Relaxed crystal structures

SrAuAs (P63/mmc), relaxed in r2SCAN+rVV10:
{"group": "P6_3/mmc", "cell": {"a": 4.47, "c": 8.432}, "sites": [["Sr", "2a", 0, 0, 0], ["Au", "2d", "1/3", "2/3", 0.75], ["As", "2c", "1/3", "2/3", 0.25]]}

BaSrAu2As2 (Pmma), relaxed in r2SCAN+rVV10:
{"group": "Pmma", "cell": {"a": 8.737, "b": 4.515, "c": 7.826}, "sites": [["Sr", "2a", 0, 0, 0], ["Ba", "2d", 0, 0.5, 0.5], ["As", "2e", 0.25, 0, 0.3278], ["As", "2f", 0.25, 0.5, 0.8368], ["Au", "2e", 0.25, 0, 0.671], ["Au", "2f", 0.25, 0.5, 0.1631]]}

Sr2Au2SbAs (Pmmn), relaxed in r2SCAN+rVV10:
{"group": "Pmmn", "origin": 2, "cell": {"a": 4.58, "b": 8.563, "c": 7.961}, "sites": [["Sr", "4e", 0.25, 0.002, 0.2402], ["Sb", "2a", 0.25, 0.25, 0.5829], ["As", "2b", 0.25, 0.75, 0.9192], ["Au", "2a", 0.25, 0.25, 0.9244], ["Au", "2b", 0.25, 0.75, 0.5968]]}

Sr2Au2BiAs (Pmma), relaxed in r2SCAN+rVV10:
{"group": "Pmma", "cell": {"a": 8.622, "b": 4.631, "c": 8.078}, "sites": [["Sr", "2a", 0, 0, 0], ["Sr", "2d", 0, 0.5, 0.5], ["As", "2e", 0.25, 0, 0.3271], ["Bi", "2f", 0.25, 0.5, 0.8354], ["Au", "2e", 0.25, 0, 0.641], ["Au", "2f", 0.25, 0.5, 0.1871]]}

Sr2AuHgGeAs (Pmma), relaxed in r2SCAN+rVV10:
{"group": "Pmma", "cell": {"a": 8.625, "b": 4.519, "c": 7.844}, "sites": [["Sr", "2a", 0, 0, 0], ["Sr", "2d", 0, 0.5, 0.5], ["As", "2e", 0.25, 0, 0.3302], ["Ge", "2f", 0.25, 0.5, 0.8367], ["Hg", "2e", 0.25, 0, 0.6722], ["Au", "2f", 0.25, 0.5, 0.1599]]}

SrCaAu2As2 (P-62m), relaxed in r2SCAN+rVV10:
{"group": "P-62m", "cell": {"a": 7.238, "c": 8.657}, "sites": [["Sr", "3f", 0.5887, 0, 0], ["Ca", "3g", 0.592, 0, 0.5], ["Au", "6i", 0.2602, 0, 0.2621], ["As", "1a", 0, 0, 0], ["As", "1b", 0, 0, 0.5], ["As", "4h", "1/3", "2/3", 0.2594]]}
